Relaxed structures: Im-3m Cr(110) on P63/m LaBr3(10-10)

6 cells of Cr(110) on 2 of LaBr3(10-10), with [1-10] along [1-210]; the film is strained by +2.0% and −4.5% in the plane and +1.4% along its normal. The learned potential PET-MAD placed the film on the substrate, for up to three pairs of terminations. DFT then relaxed up to 6 Å on each side of the interface, with the rest of the substrate held and the rest of the film rigid, and the same atoms of each slab alone.

The interface (Br36Cr72La12), relaxed in r2SCAN+rVV10:
120
Lattice="0 7.973 0 -9.0303 0 0 0 0 46.08" pbc="T T F"
Br -7.9 4.936 7.102
Br -3.385 4.936 7.102
Br -7.9 1.825 8.569
Br -3.385 1.825 8.569
La -5.64 4.005 8.883
La -1.125 4.005 8.883
Br -5.64 7.08 9.178
Br -1.125 7.08 9.178
Br -7.902 4.815 10.839
Br -3.386 4.815 10.839
La -7.902 7.946 11.118
La -3.387 7.946 11.118
Br -5.645 2.066 11.358
Br -1.13 2.066 11.358
Br -5.644 6.712 12.826
Br -1.129 6.712 12.826
Br -7.902 1.261 14.017
Br -3.386 1.261 14.017
Br -7.902 5.865 15.484
Br -3.386 5.865 15.484
La -5.644 0 15.723
La -1.129 0 15.723
Br -5.644 3.139 16.079
Br -1.129 3.139 16.079
Br -7.902 0.847 17.668
Br -3.386 0.847 17.668
La -7.902 3.987 18.024
La -3.386 3.987 18.024
Br -5.644 6.095 18.264
Br -1.129 6.095 18.264
Br -5.644 2.725 19.731
Br -1.129 2.725 19.731
Br -7.902 5.248 20.921
Br -3.386 5.248 20.921
Br -7.929 1.808 22.538
Br -3.357 1.807 22.537
La -1.127 4.004 22.502
La -5.643 3.886 22.658
Br -5.644 7.022 23.246
Br -1.127 7.141 23.187
Br -8.025 4.65 24.474
Br -3.258 4.649 24.472
La -3.456 7.848 25.276
La -7.83 7.853 25.278
Br -5.641 2.078 25.37
Br -1.132 1.849 25.835
Br -5.638 5.401 26.474
Br -1.127 6.168 26.464
Cr -5.635 2.705 28.243
Cr -1.119 0.818 28.431
Cr -8.619 2.792 28.423
Cr -2.65 2.792 28.419
Cr -5.636 6.888 28.435
Cr -7.17 0.773 28.472
Cr -4.101 0.773 28.473
Cr -1.12 4.735 28.534
Cr -7.126 4.776 28.499
Cr -4.144 4.776 28.498
Cr -8.636 6.807 28.496
Cr -2.634 6.808 28.497
Cr -7.139 2.783 30.543
Cr -4.131 2.783 30.543
Cr -5.635 4.773 30.545
Cr -8.649 0.803 30.565
Cr -5.635 0.811 30.552
Cr -2.622 0.803 30.565
Cr -1.12 2.783 30.56
Cr -8.641 4.778 30.566
Cr -2.63 4.777 30.565
Cr -7.137 6.78 30.572
Cr -4.134 6.78 30.572
Cr -1.12 6.788 30.579
Cr -7.139 0.8 32.671
Cr -4.131 0.8 32.67
Cr -1.12 0.801 32.677
Cr -8.644 2.789 32.668
Cr -5.635 2.79 32.665
Cr -2.627 2.789 32.668
Cr -7.139 4.78 32.672
Cr -4.131 4.78 32.672
Cr -1.12 4.782 32.673
Cr -8.645 6.777 32.675
Cr -5.635 6.777 32.668
Cr -2.626 6.777 32.674
Cr -8.645 0.797 34.78
Cr -5.635 0.797 34.78
Cr -2.625 0.797 34.78
Cr -7.14 2.79 34.78
Cr -4.13 2.79 34.78
Cr -1.12 2.79 34.78
Cr -8.645 4.783 34.78
Cr -5.635 4.783 34.78
Cr -2.625 4.783 34.78
Cr -7.14 6.777 34.78
Cr -4.13 6.777 34.78
Cr -1.12 6.777 34.78
Cr -7.14 0.797 36.895
Cr -4.13 0.797 36.895
Cr -1.12 0.797 36.895
Cr -8.645 2.79 36.895
Cr -5.635 2.79 36.895
Cr -2.625 2.79 36.895
Cr -7.14 4.783 36.895
Cr -4.13 4.783 36.895
Cr -1.12 4.783 36.895
Cr -8.645 6.777 36.895
Cr -5.635 6.777 36.895
Cr -2.625 6.777 36.895
Cr -8.645 0.797 39.01
Cr -5.635 0.797 39.01
Cr -2.625 0.797 39.01
Cr -7.14 2.79 39.01
Cr -4.13 2.79 39.01
Cr -1.12 2.79 39.01
Cr -8.645 4.783 39.01
Cr -5.635 4.783 39.01
Cr -2.625 4.783 39.01
Cr -7.14 6.777 39.01
Cr -4.13 6.777 39.01
Cr -1.12 6.777 39.01

The strained slab of Im-3m Cr(110) alone (Cr72), relaxed in r2SCAN+rVV10:
72
Lattice="0 7.973 0 -9.0303 0 0 0 0 24" pbc="T T F"
Cr -7.139 0.81 6.713
Cr -4.129 0.81 6.713
Cr -1.119 0.81 6.713
Cr -8.644 2.803 6.713
Cr -5.634 2.803 6.713
Cr -2.624 2.803 6.713
Cr -7.139 4.796 6.713
Cr -4.129 4.796 6.713
Cr -1.119 4.796 6.713
Cr -8.644 6.79 6.713
Cr -5.634 6.79 6.713
Cr -2.624 6.79 6.713
Cr -8.644 0.81 8.828
Cr -5.634 0.81 8.828
Cr -2.624 0.81 8.828
Cr -7.139 2.803 8.828
Cr -4.129 2.803 8.828
Cr -1.119 2.803 8.828
Cr -8.644 4.796 8.828
Cr -5.634 4.796 8.828
Cr -2.624 4.796 8.828
Cr -7.139 6.79 8.828
Cr -4.129 6.79 8.828
Cr -1.119 6.79 8.828
Cr -7.139 0.81 10.943
Cr -4.129 0.81 10.943
Cr -1.119 0.81 10.943
Cr -8.644 2.803 10.943
Cr -5.634 2.803 10.943
Cr -2.624 2.803 10.943
Cr -7.139 4.796 10.943
Cr -4.129 4.796 10.943
Cr -1.119 4.796 10.943
Cr -8.644 6.79 10.943
Cr -5.634 6.79 10.943
Cr -2.624 6.79 10.943
Cr -8.644 0.81 13.057
Cr -5.634 0.81 13.057
Cr -2.624 0.81 13.057
Cr -7.139 2.803 13.057
Cr -4.129 2.803 13.057
Cr -1.119 2.803 13.057
Cr -8.644 4.796 13.057
Cr -5.634 4.796 13.057
Cr -2.624 4.796 13.057
Cr -7.139 6.79 13.057
Cr -4.129 6.79 13.057
Cr -1.119 6.79 13.057
Cr -7.139 0.81 15.172
Cr -4.129 0.81 15.172
Cr -1.119 0.81 15.172
Cr -8.644 2.803 15.172
Cr -5.634 2.803 15.172
Cr -2.624 2.803 15.172
Cr -7.139 4.796 15.172
Cr -4.129 4.796 15.172
Cr -1.119 4.796 15.172
Cr -8.644 6.79 15.172
Cr -5.634 6.79 15.172
Cr -2.624 6.79 15.172
Cr -8.644 0.81 17.287
Cr -5.634 0.81 17.287
Cr -2.624 0.81 17.287
Cr -7.139 2.803 17.287
Cr -4.129 2.803 17.287
Cr -1.119 2.803 17.287
Cr -8.644 4.796 17.287
Cr -5.634 4.796 17.287
Cr -2.624 4.796 17.287
Cr -7.139 6.79 17.287
Cr -4.129 6.79 17.287
Cr -1.119 6.79 17.287
